Relaxed structures from a DFT study of Si at the coincidence interface of Cu(111) with β-Si3N4(0001)

They can include metastable forms and reference structures, such as a clean host or a free molecule. Learned potentials proposed many of the starting structures, and made any amorphous part.

A periodic cell (Cu59N32Si25), relaxed in r2SCAN with the first 23 atoms held:
116
Lattice="7.5849 0 0 -3.7924 6.5687 0 0 0 25.8632" pbc="T T T"
N 2.398 0.211 22.353
N 6.218 1.977 22.353
Si 0.215 2.674 22.405
N 0.006 4.386 22.438
N 2.779 4.402 22.353
Si -1.581 5.061 22.405
Si 1.384 5.423 22.405
Si 2.376 1.151 23.797
Si 5.415 1.488 23.797
N 1.024 2.183 23.835
N 3.799 2.197 23.798
Si 3.604 3.951 23.797
N -2.411 4.607 23.835
N 1.406 6.37 23.835
Cu 0.073 2.855 25.473
Cu -1.353 5.094 25.473
Cu 1.299 5.21 25.473
Cu 3.699 0.677 25.832
Cu 5.165 2.87 25.832
Cu 2.532 3.043 25.832
Cu 1.276 0.68 25.851
Cu 6.373 0.77 25.851
Cu 3.747 5.14 25.851
Cu 0.003 4.389 1.668
Cu 1.262 2.214 1.95
Cu -2.513 4.385 1.95
Cu 1.257 6.567 1.949
Cu 0.002 0.01 2.005
Cu -1.22 2.218 1.97
Cu 3.794 2.201 1.982
Cu 2.493 4.417 1.968
Cu -1.266 6.533 1.968
Cu -0.002 1.483 4.028
Cu 2.518 1.469 4.013
Cu 5.058 1.475 4.014
Cu -1.252 3.68 3.982
Cu 1.238 3.675 3.982
Cu 3.782 3.673 4.018
Cu -2.532 5.848 4.028
Cu -0.003 5.833 3.982
Cu 2.514 5.857 4.029
Cu 3.783 0.744 6.063
Cu 1.247 0.756 6.076
Cu 6.309 0.754 6.084
Cu -0.016 2.943 6.08
Cu 2.504 2.94 6.069
Cu 5.052 2.946 6.061
Cu -1.276 5.131 6.072
Cu 1.246 5.132 6.078
Cu 3.779 5.137 6.079
Cu 2.498 0.043 8.133
Cu 5.048 0.041 8.139
Cu 1.227 2.206 8.148
Cu 3.774 2.216 8.122
Cu -0.029 4.407 8.119
Cu 2.514 4.406 8.13
Cu 5.023 4.41 8.125
Cu -0.015 0.037 8.155
Cu 6.289 2.206 8.164
Cu -1.286 3.718 10.148
Cu -0.019 5.867 10.13
Cu 2.494 1.517 10.203
Cu 1.218 3.693 10.153
Cu 3.769 3.681 10.199
Cu -2.51 5.872 10.214
Cu 2.513 5.852 10.198
Cu -0.079 1.516 10.292
Cu 5 1.498 10.271
Cu 3.729 0.66 12.245
Si 6.123 0.703 12.237
Cu 1.154 0.89 12.239
Cu 2.4 3.014 12.222
Cu 5.111 3.073 12.235
Cu 3.869 5.18 12.237
N -0.017 4.399 13.494
N 2.385 0.15 13.64
N 6.272 1.936 13.596
Si 0.327 2.682 13.589
Si -1.667 5.002 13.596
N 2.683 4.387 13.67
Si 1.348 5.485 13.66
N 3.792 2.184 14.971
Si 2.402 1.137 15.063
Si 5.384 1.521 15.085
N 1.022 2.185 15.117
Si 3.564 3.904 15.073
N -2.424 4.576 15.12
N 1.394 6.379 15.147
N 2.385 0.22 16.543
N 6.203 1.976 16.542
N 0.002 4.387 16.525
Si 0.205 2.674 16.556
N 2.785 4.387 16.555
Si -1.587 5.066 16.553
Si 1.39 5.41 16.575
Si 2.407 1.162 17.998
Si 5.381 1.512 18.003
N 1.005 2.178 18.011
N 3.795 2.192 17.98
Si 3.598 3.908 18.005
N -2.407 4.615 18.013
N 1.417 6.359 18.02
N 2.389 0.223 19.455
N 6.208 1.966 19.455
Si 0.205 2.672 19.471
N 0.006 4.386 19.469
N 2.793 4.398 19.459
Si -1.579 5.069 19.471
Si 1.392 5.415 19.477
Si 2.408 1.168 20.909
Si 5.383 1.507 20.91
N 1.009 2.184 20.922
N 3.798 2.195 20.926
Si 3.604 3.912 20.912
N -2.402 4.616 20.923
N 1.411 6.357 20.925

A periodic cell (Cu59N32Si25), relaxed in r2SCAN with the first 23 atoms held:
116
Lattice="7.5849 0 0 -3.7924 6.5687 0 0 0 25.8632" pbc="T T T"
N 2.398 0.211 22.353
N 6.218 1.977 22.353
Si 0.215 2.674 22.405
N 0.006 4.386 22.438
N 2.779 4.402 22.353
Si -1.581 5.061 22.405
Si 1.384 5.423 22.405
Si 2.376 1.151 23.797
Si 5.415 1.488 23.797
N 1.024 2.183 23.835
N 3.799 2.197 23.798
Si 3.604 3.951 23.797
N -2.411 4.607 23.835
N 1.406 6.37 23.835
Cu 0.073 2.855 25.473
Cu -1.353 5.094 25.473
Cu 1.299 5.21 25.473
Cu 3.699 0.677 25.832
Cu 5.165 2.87 25.832
Cu 2.532 3.043 25.832
Cu 1.276 0.68 25.851
Cu 6.373 0.77 25.851
Cu 3.747 5.14 25.851
Cu 0.013 4.387 1.67
Cu 1.274 2.208 1.948
Cu -2.5 4.383 1.947
Cu 0.013 0.007 2.009
Cu -1.207 2.214 1.966
Cu 3.805 2.197 1.983
Cu 2.506 4.416 1.968
Cu -1.255 6.527 1.966
Cu 1.267 6.566 1.95
Cu 0.019 1.475 4.033
Cu 2.535 1.461 4.013
Cu 5.078 1.471 4.017
Cu -1.234 3.672 3.979
Cu 1.258 3.668 3.973
Cu 3.802 3.67 4.011
Cu -2.509 5.843 4.029
Cu 0.016 5.828 3.985
Cu 2.534 5.854 4.032
Cu 1.274 0.744 6.095
Cu 3.805 0.734 6.066
Cu 6.339 0.744 6.088
Cu 0.011 2.938 6.072
Cu 2.534 2.935 6.052
Cu 5.076 2.942 6.061
Cu -1.249 5.122 6.075
Cu 1.275 5.119 6.069
Cu 3.809 5.13 6.082
Cu 5.082 0.021 8.13
Cu -1.261 2.187 8.145
Cu 1.281 2.206 8.136
Cu 3.816 2.199 8.104
Cu -2.513 4.397 8.14
Cu 0.011 4.402 8.115
Cu 2.562 4.398 8.134
Cu 0.02 0.013 8.178
Cu 2.54 0.017 8.16
Si 1.289 3.671 10.076
Cu 2.55 1.485 10.211
Cu 5.051 1.464 10.213
Cu 3.835 3.645 10.219
Cu -1.21 3.667 10.177
Cu 0.046 5.818 10.189
Cu 0.02 1.498 10.255
Cu -2.48 5.844 10.251
Cu 2.533 5.815 10.256
Cu 6.248 0.621 12.248
Cu 3.785 0.662 12.243
Cu 2.357 3.039 12.176
Cu 5.154 2.978 12.238
Cu 1.19 0.852 12.272
Cu 3.958 5.121 12.262
N 0.004 4.392 13.489
Si 0.275 2.66 13.62
N 2.703 4.392 13.642
Si -1.628 5.019 13.615
Si 1.364 5.498 13.613
N 2.445 0.161 13.657
N 6.237 2.047 13.655
N 3.794 2.2 14.99
Si 2.419 1.151 15.077
Si 5.391 1.534 15.077
N 1.028 2.181 15.122
Si 3.569 3.916 15.067
N -2.426 4.606 15.116
N 1.403 6.383 15.12
N 0.001 4.389 16.518
N 2.786 4.396 16.547
N 2.395 0.227 16.552
N 6.202 1.974 16.553
Si 0.2 2.674 16.558
Si -1.584 5.075 16.554
Si 1.389 5.418 16.555
Si 2.409 1.169 18.003
Si 5.38 1.512 18.003
N 1.006 2.183 18.014
N 3.795 2.198 17.989
Si 3.596 3.914 18
N -2.409 4.622 18.012
N 1.412 6.359 18.013
N 2.389 0.225 19.458
N 6.208 1.965 19.459
Si 0.203 2.673 19.471
N 0.004 4.387 19.47
N 2.792 4.402 19.457
Si -1.581 5.071 19.469
Si 1.389 5.417 19.47
Si 2.407 1.17 20.909
Si 5.381 1.507 20.909
N 1.009 2.186 20.924
N 3.797 2.197 20.93
Si 3.603 3.914 20.908
N -2.403 4.618 20.924
N 1.409 6.356 20.925

A periodic cell (Cu59N32Si25), relaxed in r2SCAN with the first 23 atoms held:
116
Lattice="7.5849 0 0 -3.7924 6.5687 0 0 0 25.8632" pbc="T T T"
N 2.398 0.211 22.353
N 6.218 1.977 22.353
Si 0.215 2.674 22.405
N 0.006 4.386 22.438
N 2.779 4.402 22.353
Si -1.581 5.061 22.405
Si 1.384 5.423 22.405
Si 2.376 1.151 23.797
Si 5.415 1.488 23.797
N 1.024 2.183 23.835
N 3.799 2.197 23.798
Si 3.604 3.951 23.797
N -2.411 4.607 23.835
N 1.406 6.37 23.835
Cu 0.073 2.855 25.473
Cu -1.353 5.094 25.473
Cu 1.299 5.21 25.473
Cu 3.699 0.677 25.832
Cu 5.165 2.87 25.832
Cu 2.532 3.043 25.832
Cu 1.276 0.68 25.851
Cu 6.373 0.77 25.851
Cu 3.747 5.14 25.851
Cu 0.021 4.397 1.67
Cu -2.492 4.394 1.947
Cu 0.018 0.016 2.011
Cu 5.065 0.006 1.954
Cu -1.198 2.225 1.964
Cu 1.281 2.218 1.952
Cu 3.812 2.206 1.98
Cu 2.511 4.423 1.972
Cu -1.248 6.54 1.973
Cu 0.035 1.494 4.035
Cu 2.555 1.478 4.018
Cu 5.097 1.49 4.013
Cu -1.212 3.69 3.978
Cu 1.275 3.684 3.986
Cu 3.82 3.683 4.011
Cu 0.033 5.844 3.993
Cu -2.493 5.859 4.034
Cu 2.549 5.868 4.036
Cu 1.3 0.767 6.088
Cu 3.837 0.759 6.064
Cu 6.36 0.768 6.086
Cu 0.04 2.963 6.087
Cu 2.559 2.959 6.062
Cu 5.106 2.968 6.061
Cu -1.219 5.137 6.084
Cu 1.301 5.139 6.085
Cu 3.833 5.146 6.081
Cu 2.577 0.045 8.129
Cu 5.113 0.044 8.137
Cu -1.22 2.234 8.147
Cu 1.311 2.233 8.148
Cu 3.848 2.245 8.103
Cu 0.041 0.04 8.153
Cu -2.489 4.438 8.15
Cu 0.059 4.422 8.163
Cu 2.584 4.422 8.152
Cu 0.02 1.52 10.218
Cu 2.619 1.514 10.15
Cu 5.099 1.504 10.196
Cu -1.207 3.725 10.178
Cu 1.324 3.697 10.243
Cu 3.859 3.711 10.223
Cu 0.069 5.881 10.185
Cu 2.567 5.871 10.246
Cu -2.43 5.95 10.23
Cu 6.289 0.658 12.242
Cu 1.302 1.106 12.247
Si 2.613 3.127 12.188
Cu 4.068 5.25 12.214
Cu 3.814 0.741 12.265
Cu 5.133 3 12.252
N 0.016 4.394 13.494
Si 0.265 2.671 13.649
N 2.689 4.344 13.584
Si -1.615 5.018 13.608
Si 1.343 5.534 13.566
N 2.443 0.159 13.658
N 6.235 2.067 13.666
N 3.791 2.188 14.99
Si 2.408 1.138 15.08
Si 5.398 1.526 15.075
N 1.03 2.183 15.139
Si 3.571 3.901 15.067
N -2.44 4.613 15.107
N 1.438 6.368 15.103
N -0.008 4.388 16.513
N 2.779 4.385 16.535
Si 1.384 5.413 16.546
N 2.393 0.222 16.555
N 6.197 1.972 16.554
Si 0.196 2.672 16.567
Si -1.594 5.072 16.552
Si 2.405 1.165 18.006
Si 5.376 1.507 18.004
N 1.003 2.181 18.018
N 3.791 2.193 17.985
Si 3.591 3.908 17.997
N -2.417 4.62 18.009
N 1.41 6.353 18.005
N 2.386 0.222 19.458
N 6.204 1.961 19.458
Si 0.199 2.671 19.474
N -0.001 4.385 19.465
N 2.788 4.399 19.453
Si -1.586 5.069 19.469
Si 1.385 5.414 19.468
Si 2.406 1.168 20.91
Si 5.38 1.505 20.911
N 1.007 2.185 20.924
N 3.795 2.196 20.927
Si 3.6 3.913 20.908
N -2.405 4.617 20.923
N 1.407 6.354 20.921

A periodic cell (Cu59N32Si25), relaxed in r2SCAN with the first 23 atoms held:
116
Lattice="7.5849 0 0 -3.7924 6.5687 0 0 0 25.8632" pbc="T T T"
N 2.398 0.211 22.353
N 6.218 1.977 22.353
Si 0.215 2.674 22.405
N 0.006 4.386 22.438
N 2.779 4.402 22.353
Si -1.581 5.061 22.405
Si 1.384 5.423 22.405
Si 2.376 1.151 23.797
Si 5.415 1.488 23.797
N 1.024 2.183 23.835
N 3.799 2.197 23.798
Si 3.604 3.951 23.797
N -2.411 4.607 23.835
N 1.406 6.37 23.835
Cu 0.073 2.855 25.473
Cu -1.353 5.094 25.473
Cu 1.299 5.21 25.473
Cu 3.699 0.677 25.832
Cu 5.165 2.87 25.832
Cu 2.532 3.043 25.832
Cu 1.276 0.68 25.851
Cu 6.373 0.77 25.851
Cu 3.747 5.14 25.851
Cu 0.009 4.39 1.67
Cu 1.268 2.212 1.949
Cu 0.008 0.01 2.009
Cu 5.054 0.001 1.952
Cu -1.213 2.218 1.97
Cu 3.8 2.2 1.982
Cu -2.503 4.385 1.951
Cu 2.501 4.418 1.969
Cu -1.26 6.532 1.97
Cu 0.009 1.484 4.034
Cu 2.528 1.469 4.015
Cu 5.069 1.478 4.019
Cu -1.24 3.675 3.99
Cu 1.248 3.672 3.978
Cu 3.793 3.671 4.015
Cu -2.519 5.846 4.032
Cu 0.007 5.832 3.983
Cu 2.524 5.858 4.03
Cu 3.792 0.743 6.064
Cu 1.261 0.751 6.086
Cu 6.323 0.754 6.083
Cu 0.003 2.944 6.093
Cu 2.519 2.942 6.068
Cu 5.059 2.948 6.076
Cu -1.259 5.13 6.08
Cu 1.259 5.126 6.071
Cu 3.793 5.133 6.077
Cu 5.072 0.026 8.124
Cu 3.784 2.211 8.127
Cu -2.532 4.418 8.136
Cu 0 4.411 8.138
Cu 2.538 4.424 8.135
Cu -0.01 0.021 8.152
Cu 2.519 0.039 8.152
Cu -1.27 2.203 8.159
Cu 1.266 2.2 8.154
Cu -0.012 1.507 10.248
Si 2.54 1.518 10.229
Cu 5.019 1.488 10.222
Cu -1.255 3.695 10.156
Cu 1.264 3.68 10.154
Cu 3.816 3.668 10.208
Cu -2.487 5.889 10.25
Cu 0.017 5.858 10.159
Cu 2.521 5.854 10.238
Cu 3.782 0.634 12.239
Cu 6.244 0.623 12.246
Cu 1.207 0.889 12.246
Cu 2.472 2.993 12.224
Cu 5.184 3.008 12.247
Cu 3.955 5.133 12.242
N 0.011 4.383 13.485
Si 0.279 2.652 13.615
N 2.716 4.399 13.639
Si -1.624 5.007 13.616
Si 1.365 5.494 13.607
N 2.435 0.153 13.654
N 6.238 2.045 13.656
N 3.793 2.196 14.984
Si 2.417 1.145 15.076
Si 5.391 1.53 15.075
N 1.029 2.177 15.121
Si 3.575 3.915 15.069
N -2.421 4.601 15.118
N 1.405 6.378 15.117
N 0.004 4.386 16.518
N 2.789 4.394 16.547
N 2.397 0.223 16.552
N 6.202 1.971 16.551
Si 0.201 2.67 16.556
Si -1.581 5.071 16.556
Si 1.391 5.415 16.553
Si 2.409 1.167 18.002
Si 5.381 1.51 18.002
N 1.006 2.18 18.012
N 3.796 2.196 17.988
Si 3.598 3.912 18
N -2.408 4.62 18.012
N 1.413 6.356 18.011
N 2.389 0.224 19.458
N 6.208 1.963 19.458
Si 0.204 2.671 19.47
N 0.004 4.386 19.47
N 2.793 4.401 19.457
Si -1.58 5.07 19.47
Si 1.389 5.416 19.47
Si 2.408 1.169 20.909
Si 5.382 1.506 20.909
N 1.009 2.185 20.924
N 3.798 2.196 20.93
Si 3.603 3.913 20.908
N -2.403 4.617 20.925
N 1.409 6.355 20.924

A periodic cell (Cu59N32Si25), relaxed in r2SCAN with the first 23 atoms held:
116
Lattice="7.5849 0 0 -3.7924 6.5687 0 0 0 25.8632" pbc="T T T"
N 2.398 0.211 22.353
N 6.218 1.977 22.353
Si 0.215 2.674 22.405
N 0.006 4.386 22.438
N 2.779 4.402 22.353
Si -1.581 5.061 22.405
Si 1.384 5.423 22.405
Si 2.376 1.151 23.797
Si 5.415 1.488 23.797
N 1.024 2.183 23.835
N 3.799 2.197 23.798
Si 3.604 3.951 23.797
N -2.411 4.607 23.835
N 1.406 6.37 23.835
Cu 0.073 2.855 25.473
Cu -1.353 5.094 25.473
Cu 1.299 5.21 25.473
Cu 3.699 0.677 25.832
Cu 5.165 2.87 25.832
Cu 2.532 3.043 25.832
Cu 1.276 0.68 25.851
Cu 6.373 0.77 25.851
Cu 3.747 5.14 25.851
Cu 0.01 4.39 1.669
Cu 0.01 0.01 2.008
Cu 5.057 0 1.951
Cu -1.209 2.22 1.968
Cu 1.274 2.212 1.954
Cu 3.802 2.202 1.984
Cu -2.503 4.386 1.95
Cu 2.503 4.418 1.97
Cu -1.257 6.534 1.972
Cu 0.014 1.482 4.031
Cu 2.535 1.466 4.024
Cu 5.074 1.474 4.016
Cu -1.238 3.68 3.984
Cu 1.254 3.674 3.982
Cu 3.795 3.674 4.016
Cu -2.516 5.849 4.032
Cu 0.014 5.834 3.988
Cu 2.529 5.858 4.034
Cu 3.805 0.741 6.077
Cu 1.264 0.751 6.094
Cu 6.331 0.751 6.089
Cu 0.003 2.947 6.078
Cu 2.523 2.945 6.066
Cu 5.069 2.947 6.059
Cu -1.253 5.133 6.08
Cu 1.268 5.129 6.086
Cu 3.801 5.138 6.085
Cu 5.08 0.029 8.148
Cu -1.263 2.225 8.145
Cu 1.267 2.215 8.142
Cu 3.796 2.218 8.112
Cu -2.522 4.406 8.127
Cu -0.006 4.403 8.142
Cu 2.551 4.407 8.143
Cu 0.001 0.027 8.186
Cu 2.527 0.034 8.158
Cu -0.014 1.522 10.248
Cu 2.53 1.508 10.207
Cu 5.032 1.491 10.207
Cu -1.261 3.703 10.179
Cu 1.264 3.702 10.179
Cu 3.796 3.662 10.213
Si 2.54 5.848 10.234
Cu -2.496 5.866 10.238
Cu 0.039 5.865 10.18
Cu 6.21 0.574 12.211
Cu 1.191 0.884 12.247
Cu 5.147 2.964 12.24
Cu 3.941 5.1 12.237
Cu 3.762 0.677 12.261
Cu 2.444 2.974 12.261
N -0.01 4.385 13.478
N 6.248 2.004 13.631
Si 0.276 2.657 13.607
Si -1.648 5.012 13.604
Si 1.346 5.485 13.628
N 2.416 0.157 13.653
N 2.7 4.4 13.655
N 3.793 2.196 14.979
Si 2.412 1.147 15.074
Si 5.393 1.525 15.068
N 1.026 2.184 15.117
Si 3.571 3.915 15.073
N -2.424 4.596 15.117
N 1.391 6.378 15.126
N 2.39 0.225 16.549
N 6.201 1.969 16.545
N 0 4.386 16.52
Si 0.199 2.671 16.554
N 2.785 4.394 16.551
Si -1.585 5.072 16.553
Si 1.386 5.414 16.561
Si 2.407 1.167 18.001
Si 5.38 1.511 18
N 1.004 2.181 18.011
N 3.794 2.196 17.985
Si 3.597 3.912 18.002
N -2.409 4.62 18.012
N 1.411 6.357 18.014
N 2.388 0.224 19.457
N 6.207 1.964 19.456
Si 0.203 2.672 19.47
N 0.004 4.386 19.47
N 2.792 4.401 19.458
Si -1.581 5.07 19.469
Si 1.389 5.416 19.472
Si 2.407 1.169 20.908
Si 5.382 1.507 20.909
N 1.008 2.185 20.923
N 3.797 2.196 20.929
Si 3.603 3.914 20.909
N -2.403 4.617 20.924
N 1.409 6.356 20.925

A periodic cell (Cu60N32Si25), relaxed in r2SCAN with the first 23 atoms held:
117
Lattice="7.5849 0 0 -3.7924 6.5687 0 0 0 25.8632" pbc="T T T"
N 2.398 0.211 22.353
N 6.218 1.977 22.353
Si 0.215 2.674 22.405
N 0.006 4.386 22.438
N 2.779 4.402 22.353
Si -1.581 5.061 22.405
Si 1.384 5.423 22.405
Si 2.376 1.151 23.797
Si 5.415 1.488 23.797
N 1.024 2.183 23.835
N 3.799 2.197 23.798
Si 3.604 3.951 23.797
N -2.411 4.607 23.835
N 1.406 6.37 23.835
Cu 0.073 2.855 25.473
Cu -1.353 5.094 25.473
Cu 1.299 5.21 25.473
Cu 3.699 0.677 25.832
Cu 5.165 2.87 25.832
Cu 2.532 3.043 25.832
Cu 1.276 0.68 25.851
Cu 6.373 0.77 25.851
Cu 3.747 5.14 25.851
Cu 0.032 4.396 1.658
Cu 5.075 0.008 1.929
Cu -1.183 2.228 1.944
Cu 1.296 2.216 1.938
Cu -2.48 4.395 1.921
Cu 2.519 4.427 1.946
Cu -1.237 6.538 1.949
Cu 0.03 0.018 1.987
Cu 3.824 2.208 1.965
Cu -1.197 3.696 3.937
Cu 1.293 3.688 3.942
Cu 0.052 1.492 3.999
Cu 2.579 1.477 3.99
Cu 5.113 1.489 3.984
Cu 3.837 3.69 3.967
Cu -2.471 5.866 3.98
Cu 0.053 5.853 3.951
Cu 2.564 5.876 3.983
Cu 1.328 0.765 6.045
Cu 6.384 0.763 6.044
Cu 0.06 2.964 6.011
Cu 2.587 2.963 5.998
Cu 5.121 2.972 5.998
Cu -1.195 5.164 6.009
Cu 1.324 5.161 6.012
Cu 3.867 5.18 5.989
Cu 3.863 0.767 6.054
Cu -1.208 2.238 8.047
Cu 1.348 2.228 8.045
Cu 0.067 4.437 8.02
Cu -2.464 4.467 8.011
Cu 2.664 4.471 7.976
Cu 5.149 0.046 8.13
Cu 0.086 0.08 8.147
Cu 2.618 0.055 8.139
Cu 3.865 2.261 8.075
Cu 1.507 3.777 9.894
Cu -1.263 3.748 9.959
Cu 3.905 3.728 10.138
Cu 2.615 1.537 10.177
Cu 5.083 1.506 10.178
Cu 0.046 1.602 10.192
Cu 0.134 5.822 10.185
Cu -2.421 5.938 10.223
Si 2.663 5.931 10.194
Cu 0.212 3.566 11.723
Cu 6.211 0.615 12.213
Cu 1.205 1.004 12.244
Cu 2.616 3.031 12.197
Cu 5.234 3.03 12.181
Cu 3.961 5.157 12.214
Cu 3.766 0.661 12.253
N -0.029 4.39 13.558
Si -1.698 5.048 13.622
Si 1.354 5.524 13.646
N 2.388 0.193 13.659
N 6.19 2.001 13.698
N 2.706 4.437 13.657
Si 0.202 2.613 13.755
N 3.76 2.214 15.025
Si 2.405 1.146 15.102
Si 5.343 1.531 15.119
Si 3.55 3.934 15.084
N -2.445 4.613 15.141
N 1.014 2.171 15.188
N 1.357 6.384 15.161
N -0.019 4.382 16.544
N 2.385 0.221 16.572
N 6.178 1.973 16.581
Si 0.175 2.671 16.61
N 2.765 4.403 16.567
Si -1.603 5.072 16.574
Si 1.365 5.415 16.586
Si 2.398 1.164 18.02
Si 5.36 1.511 18.029
N 0.994 2.175 18.041
N 3.778 2.198 18.006
Si 3.58 3.914 18.014
N -2.425 4.619 18.028
N 1.391 6.359 18.036
N 2.382 0.22 19.469
N 6.198 1.966 19.473
Si 0.193 2.671 19.492
N -0.007 4.383 19.481
N 2.78 4.402 19.47
Si -1.591 5.068 19.48
Si 1.377 5.414 19.487
Si 2.405 1.168 20.915
Si 5.374 1.506 20.921
N 1.007 2.183 20.931
N 3.792 2.196 20.935
Si 3.598 3.912 20.914
N -2.409 4.614 20.931
N 1.402 6.358 20.932

A slab (Cu59N32Si25), relaxed in r2SCAN with the first 23 atoms held:
116
Lattice="7.5849 0 0 -3.7924 6.5687 0 0 0 37.65" pbc="T T F"
N 2.398 0.211 15.464
N 6.218 1.977 15.464
Si 0.215 2.674 15.516
N 0.006 4.386 15.549
N 2.779 4.402 15.464
Si -1.581 5.061 15.516
Si 1.384 5.423 15.516
Si 2.376 1.151 16.909
Si 5.415 1.488 16.909
N 1.024 2.183 16.947
N 3.798 2.197 16.91
Si 3.604 3.951 16.909
N -2.411 4.607 16.947
N 1.406 6.37 16.947
Cu 0.073 2.856 18.585
Cu -1.353 5.094 18.585
Cu 1.298 5.21 18.585
Cu 3.698 0.677 18.944
Cu 5.165 2.87 18.944
Cu 2.532 3.043 18.944
Cu 1.276 0.68 18.962
Cu 6.373 0.77 18.962
Cu 3.747 5.14 18.962
N 0.006 4.386 6.496
N 2.366 0.26 6.712
N 6.192 1.925 6.712
N 2.837 4.405 6.712
Si -0.025 2.71 6.966
Si 1.473 5.198 6.966
Si -1.43 5.251 6.966
Si 2.404 1.184 8.115
Si 5.373 1.495 8.115
Si 3.619 3.911 8.115
N 3.798 2.197 8.155
N 1.031 2.269 8.218
N -2.34 4.557 8.217
N 1.327 6.332 8.218
N 2.35 0.248 9.64
N 6.21 1.916 9.64
N 0.006 4.386 9.644
N 2.835 4.425 9.64
Si 0.184 2.659 9.694
Si -1.579 5.095 9.694
Si 1.413 5.404 9.694
Si 2.412 1.171 11.1
Si 5.38 1.509 11.1
N 1.013 2.193 11.131
N 3.798 2.197 11.11
Si 3.603 3.911 11.1
N -2.397 4.611 11.131
N 1.402 6.355 11.131
N 2.387 0.226 12.563
N 6.211 1.96 12.563
Si 0.203 2.672 12.588
N 0.006 4.386 12.589
N 2.797 4.404 12.563
Si -1.577 5.072 12.588
Si 1.392 5.414 12.588
Si 2.41 1.169 14.017
Si 5.383 1.508 14.017
N 1.01 2.185 14.037
N 3.798 2.197 14.043
Si 3.603 3.913 14.017
N -2.403 4.617 14.037
N 1.41 6.357 14.038
Cu 0.004 4.383 20.651
Cu -1.218 2.212 20.941
Cu 1.265 2.205 20.923
Cu -2.512 4.38 20.927
Cu 2.493 4.414 20.936
Cu -1.267 6.524 20.94
Cu 1.259 6.565 20.927
Cu 0.003 0.005 20.983
Cu 3.795 2.193 20.957
Cu 1.246 3.661 22.949
Cu 0.002 1.471 23.008
Cu 2.519 1.451 22.984
Cu 5.064 1.465 22.99
Cu -1.25 3.663 22.96
Cu 3.782 3.663 22.985
Cu -2.53 5.837 23.01
Cu -0.002 5.822 22.96
Cu 2.519 5.84 23.006
Cu 3.784 0.73 25.033
Cu 0 2.931 25.047
Cu 2.513 2.92 25.033
Cu 5.047 2.931 25.033
Cu 1.25 5.102 25.046
Cu 1.252 0.734 25.067
Cu 6.316 0.727 25.055
Cu -1.271 5.107 25.057
Cu 3.786 5.114 25.066
Cu 2.513 0.002 27.111
Cu 7.572 -0.001 27.145
Cu 1.252 2.191 27.124
Cu 3.774 2.191 27.108
Cu 6.31 2.199 27.075
Cu -0.008 4.374 27.131
Cu 2.516 4.377 27.112
Cu 5.042 4.381 27.12
Cu 1.246 6.561 27.084
Cu 5.064 1.444 29.106
Cu 2.5 1.433 29.171
Cu -0.034 1.51 29.182
Cu 1.249 3.647 29.206
Cu -1.264 3.663 29.179
Cu 3.789 3.666 29.169
Cu -2.513 5.82 29.212
Cu -0.021 5.813 29.177
Cu 2.461 5.819 29.177
Cu 3.836 0.72 31.145
Si 6.304 0.709 31.118
Cu 2.604 2.858 31.15
Cu 5.071 2.853 31.143
Cu 1.183 0.774 31.171
Cu 3.698 5.129 31.17
